Relaxed surfaces of Fe2AlB2 (Cmmm)

Miller indices refer to the conventional cell with roughly a = 2.9 Å, b = 11.0 Å, c = 2.9 Å. A slab's termination, or an adsorbate's site, needn't be the most stable one. Unless it was free, the lattice is the bulk crystal's, which may come from another functional.

A (111) slab (6 Al, 12 B and 12 Fe atoms, net moment 16.6 μB), relaxed in r2SCAN:
30
Lattice="4.069 0 0 -1.0265 5.5632 0 0 0 24.9636" pbc="T T F"
B 2.989 3.025 7.136
Fe 1.05 3.63 7.335
Al 3.085 5.196 7.463
B 0.046 1.868 7.693
Fe 2.105 1.246 7.796
B 1.032 2.584 9.045
Fe 3.08 3.22 9.251
Al 1.052 4.824 9.473
Fe 0.034 0.864 9.788
B 2.061 1.464 9.902
B 3.087 2.237 11.086
Fe 1.057 2.859 11.2
Al 3.094 4.452 11.479
Fe 2.091 0.472 11.778
B 0.056 1.094 11.892
B 1.082 1.866 13.072
Fe 3.116 2.488 13.186
Al 1.087 4.071 13.485
Fe 0.081 0.1 13.764
B 2.12 0.723 13.878
B 3.146 1.495 15.062
Fe 1.104 2.095 15.176
Al 3.128 3.698 15.49
Fe 1.1 5.303 15.713
B 0.106 0.375 15.919
Fe 3.102 1.713 17.168
B 1.092 1.091 17.27
Al 1.095 3.326 17.5
Fe 3.131 4.893 17.629
B 1.192 5.497 17.828

A (101) slab (11 Al, 22 B and 22 Fe atoms, net moment 22.3 μB), relaxed in r2SCAN:
55
Lattice="4.069 0 0 0 10.9388 0 0 0 24.3121" pbc="T T F"
Al 4.036 0 6.978
B 0.07 2.171 7.095
B 0.07 8.767 7.095
Fe 2.017 1.542 7.257
Fe 2.017 9.397 7.257
B 3.023 3.229 7.856
B 3.023 7.71 7.856
Fe 0.969 3.809 8.046
Al 3.026 5.469 8.042
Fe 0.969 7.13 8.046
B 2.042 2.288 9.082
B 2.042 8.651 9.082
Al 2.03 0 9.16
Fe 4.059 1.618 9.152
Fe 4.059 9.32 9.152
B 1.015 3.229 10.126
Fe 3.044 3.856 10.104
Al 1.001 5.469 10.072
Fe 3.044 7.083 10.104
B 1.015 7.709 10.126
Al 4.057 0 11.149
Fe 2.023 1.631 11.143
Fe 2.023 9.308 11.143
B 4.058 2.264 11.154
B 4.058 8.675 11.154
B 3.024 3.238 12.156
Fe 0.989 3.875 12.156
Al 3.024 5.469 12.156
Fe 0.989 7.064 12.156
B 3.024 7.701 12.156
Al 1.99 0 13.163
Fe 4.025 1.631 13.169
B 1.99 2.264 13.158
B 1.99 8.675 13.158
Fe 4.025 9.308 13.169
B 0.963 3.229 14.186
Fe 3.004 3.856 14.208
Al 0.978 5.469 14.24
Fe 3.004 7.083 14.208
B 0.963 7.709 14.186
Al 4.017 0 15.152
Fe 1.988 1.618 15.16
B 4.006 2.288 15.23
B 4.006 8.651 15.23
Fe 1.988 9.32 15.16
Fe 1.01 3.809 16.266
Al 3.021 5.469 16.27
Fe 1.01 7.13 16.266
B 3.025 3.229 16.457
B 3.025 7.71 16.457
Fe 4.031 1.542 17.055
Fe 4.031 9.397 17.055
B 1.908 2.171 17.218
B 1.908 8.767 17.218
Al 2.012 0 17.334

A (041) slab (6 Al, 12 B and 12 Fe atoms, net moment 19.7 μB), relaxed in r2SCAN:
30
Lattice="2.8903 0 0 1.4452 7.9199 0 0 0 24.7298" pbc="T T F"
B 2.89 4.268 7.12
Fe 2.89 6.441 7.304
Al 2.89 0.648 7.374
B 1.445 4.999 7.456
Fe 1.445 2.867 7.579
B 2.89 2.212 9.025
Fe 2.89 4.354 9.242
Al 1.445 6.494 9.388
Fe 1.445 0.743 9.588
B 1.445 2.901 9.748
B 2.89 0.145 11.026
Fe 2.89 2.291 11.198
Al 1.445 4.445 11.377
Fe 2.89 6.595 11.558
B 1.445 0.823 11.725
B 1.445 6 13.004
Fe 2.89 0.227 13.172
Al 1.445 2.378 13.353
Fe 2.89 4.531 13.531
B 2.89 6.678 13.704
B 1.445 3.921 14.982
Fe 1.445 6.08 15.141
Al 1.445 0.328 15.342
Fe 2.89 2.469 15.487
B 2.89 4.611 15.704
Fe 1.445 3.956 17.151
B 1.445 1.824 17.274
Fe 2.89 0.382 17.426
Al 2.89 6.175 17.356
B 2.89 2.554 17.61

A (061) slab (14 Al, 28 B and 28 Fe atoms, net moment 45.5 μB), relaxed in r2SCAN:
70
Lattice="2.8903 0 0 0 20.3704 0 0 0 24.9058" pbc="T T F"
Al 1.445 19.27 7.068
B 1.445 2.375 7.531
B 0 12.657 7.51
Fe 0 0.929 7.722
Fe 1.445 11.211 7.697
B 0 3.029 8
B 1.445 13.316 7.978
Fe 1.445 4.476 8.075
Fe 0 14.682 8.178
Al 1.445 16.733 8.521
Al 0 6.517 8.558
B 0 10.17 8.875
B 1.445 0.03 9.007
Fe 1.445 8.659 9.157
Fe 0 18.83 9.206
Fe 1.445 2.076 9.64
Fe 0 12.235 9.596
B 0 0.553 9.828
B 1.445 10.71 9.782
Al 1.445 14.315 10.136
Al 0 4.122 10.152
B 0 7.749 10.447
B 1.445 17.939 10.498
Fe 1.445 6.198 10.739
Fe 0 16.402 10.74
Fe 0 9.82 11.057
Fe 1.445 20.017 11.113
B 1.445 8.27 11.278
B 0 18.472 11.321
Al 0 1.732 11.732
Al 1.445 11.91 11.679
B 0 5.352 12.042
B 1.445 15.536 12.042
Fe 1.445 3.807 12.313
Fe 0 13.996 12.282
Fe 0 7.421 12.593
Fe 1.445 17.601 12.624
B 1.445 5.875 12.863
B 0 16.062 12.864
Al 1.445 9.495 13.173
Al 0 19.688 13.227
B 0 2.957 13.628
B 1.445 13.126 13.585
Fe 1.445 1.407 13.849
Fe 0 11.58 13.793
Fe 0 5.029 14.167
Fe 1.445 15.196 14.166
B 0 13.658 14.408
B 1.445 3.478 14.459
Al 1.445 7.105 14.754
Al 0 17.283 14.77
B 0 0.517 15.123
B 1.445 10.674 15.078
Fe 0 9.151 15.265
Fe 1.445 19.363 15.31
Fe 0 2.568 15.749
Fe 1.445 12.767 15.7
B 0 11.198 15.899
B 1.445 1.057 16.031
Al 1.445 4.71 16.348
Al 0 14.864 16.385
Fe 1.445 16.916 16.728
Fe 0 6.751 16.831
B 1.445 8.198 16.906
B 0 18.281 16.928
Fe 0 0.016 17.209
Fe 1.445 10.298 17.183
B 0 8.852 17.375
B 1.445 18.94 17.396
Al 0 12.327 17.838
